Lu4S3O4 (Amm2)

Lu4S3O4 was modelled from Y4S3O4 (Amm2; itself a constructed crystal) by replacing Y by Lu.

How was it computed?
We optimised the atoms and lattice with plane-wave r2SCAN in our DFT code, keeping the symmetry. We then ran the hybrid HSE06 (our DFT code) on the result. For comparison we relaxed it with PBEsol (our DFT code) and the machine-learned potential SevenNet-0+D3(BJ).

Computing times, on virtual CPUs of a shared AMD EPYC server
Method | k-points | One run
r2SCAN (our DFT code) | 3×7×7 | 1.7 min on 1 CPU
PBEsol (our DFT code) | 3×7×7 | 51 s on 1 CPU
r2SCAN+D3(BJ) (our DFT code) | 3×7×7 | 55 s on 1 CPU
SCAN+rVV10 (VASP) | 3×7×7 | not given
RS-DDH (our DFT code) | 2×4×4 | 1.7 min on 1 CPU
HSE06 (our DFT code) | 2×4×4 | 1.9 min on 1 CPU
SevenNet-0+D3(BJ) | n/a | under 1 s on 1 CPU
One run is the wall time to compute the 11-atom cell from scratch, at fixed geometry with those k-points, plus any analysis of its bands, orbitals and charges, which differs between methods. One run of RS-DDH (our DFT code) leaves out the run for its permittivity. Semilocal runs correct the energies, forces and stresses of HSE06 (our DFT code) for a coarse k-mesh, and a single run's time leaves them out.

The formation energy's elemental references include the S8 molecule. The HSE06 k-mesh is coarse, which can put its gap about 0.05 eV off.

Where are the atoms?
The crystal is orthorhombic, Amm2 (No. 38), with a = 8.042 Å, b = 3.678 Å, c = 11.815 Å. Its sites are O 2a (0, 0, 0.5951), 2b (1/2, 0, 0.6194), 4c (0.245, 0, 0.0835); S 2a (0, 0, 0.3201), 4c (0.366, 0, 0.3503); Lu 2a (0, 0, 0.0006), 2b (1/2, 0, 0.0163), 4c (0.237, 0, 0.6859).

What does the calculation predict?
Property | r2SCAN | HSE06 | PBEsol | SevenNet-0+D3(BJ)
Band gap (eV) | 2.20 | 2.89 | 1.73 | n/a
Formation energy (eV/atom) | −3.120 | n/a | −2.893 | −3.073
Volume per atom (Å³) | 15.88 | n/a | 15.52 | 15.57
Mean static permittivity | 18.1 | n/a | 19.1 | n/a
Bulk modulus (GPa) | n/a | n/a | 108 | 101
Harmonic-mean electron mass (m_e) | 0.327 | 0.320 | 0.293 | n/a
Harmonic-mean hole mass (m_e) | 0.78 | 0.72 | 0.76 | n/a

In r2SCAN the gap is direct; the valence edge is mainly S p; the conduction edge is mainly S p.

What is known of its stability?
At 0 K, r2SCAN finds no imaginary vibration at the zone centre.